Relaxed point defects in CaPt5 (P6/mmm)

Each is one defect in a periodic cell, named by the atoms that it adds and removes. Nearby atoms may have rearranged, and its site needn't be the most stable one. Unless it was free, the lattice is the bulk crystal's, which may come from another functional.

One Ca vacancy (Ca8Pt45), relaxed in r2SCAN:
53
Lattice="-8.0288 -4.6354 0 8.0288 -4.6354 0 0 0 13.1563" pbc="T T T"
Pt 0 -6.28 0
Ca -2.676 -4.635 0
Ca 2.676 -4.635 0
Pt -5.439 -3.14 0
Pt 5.439 -3.14 0
Pt 0 -2.991 0
Pt -2.59 -1.495 0
Pt 2.59 -1.495 0
Pt 0 -4.635 2.143
Pt -4.014 -2.318 2.143
Pt 4.014 -2.318 2.143
Pt -1.341 -6.949 2.204
Pt 1.341 -6.949 2.204
Pt -5.348 -4.635 2.204
Pt 5.348 -4.635 2.204
Pt -1.341 -2.322 2.204
Pt 1.341 -2.322 2.204
Ca -2.676 -4.635 4.345
Ca 2.676 -4.635 4.345
Ca 0 0 4.294
Pt 0 -6.159 4.383
Pt -5.334 -3.079 4.383
Pt 0 -3.112 4.383
Pt 5.334 -3.079 4.383
Pt -2.695 -1.556 4.383
Pt 2.695 -1.556 4.383
Pt -1.337 -6.956 6.578
Pt 1.337 -6.956 6.578
Pt -5.356 -4.635 6.578
Pt 0 -4.635 6.578
Pt 5.356 -4.635 6.578
Pt -4.014 -2.318 6.578
Pt -1.337 -2.315 6.578
Pt 1.337 -2.315 6.578
Pt 4.014 -2.318 6.578
Pt 0 -6.159 8.774
Ca -2.676 -4.635 8.811
Ca 2.676 -4.635 8.811
Pt -5.334 -3.079 8.774
Pt 0 -3.112 8.774
Pt 5.334 -3.079 8.774
Pt -2.695 -1.556 8.774
Pt 2.695 -1.556 8.774
Ca 0 0 8.862
Pt -1.341 -6.949 10.952
Pt 1.341 -6.949 10.952
Pt -5.348 -4.635 10.952
Pt 0 -4.635 11.013
Pt 5.348 -4.635 10.952
Pt -4.014 -2.318 11.013
Pt -1.341 -2.322 10.952
Pt 1.341 -2.322 10.952
Pt 4.014 -2.318 11.013
